Relaxed crystal structures

KNa2CuO2 (I4mm), no spin, relaxed in r2SCAN:
{"group": "I4mm", "cell": {"a": 4.355, "c": 10.6}, "sites": [["Cu", "2a", 0, 0, 0], ["O", "2a", 0, 0, 0.1682], ["O", "2a", 0, 0, 0.831], ["K", "2a", 0, 0, 0.4287], ["Na", "4b", 0, 0.5, 0.2253]]}
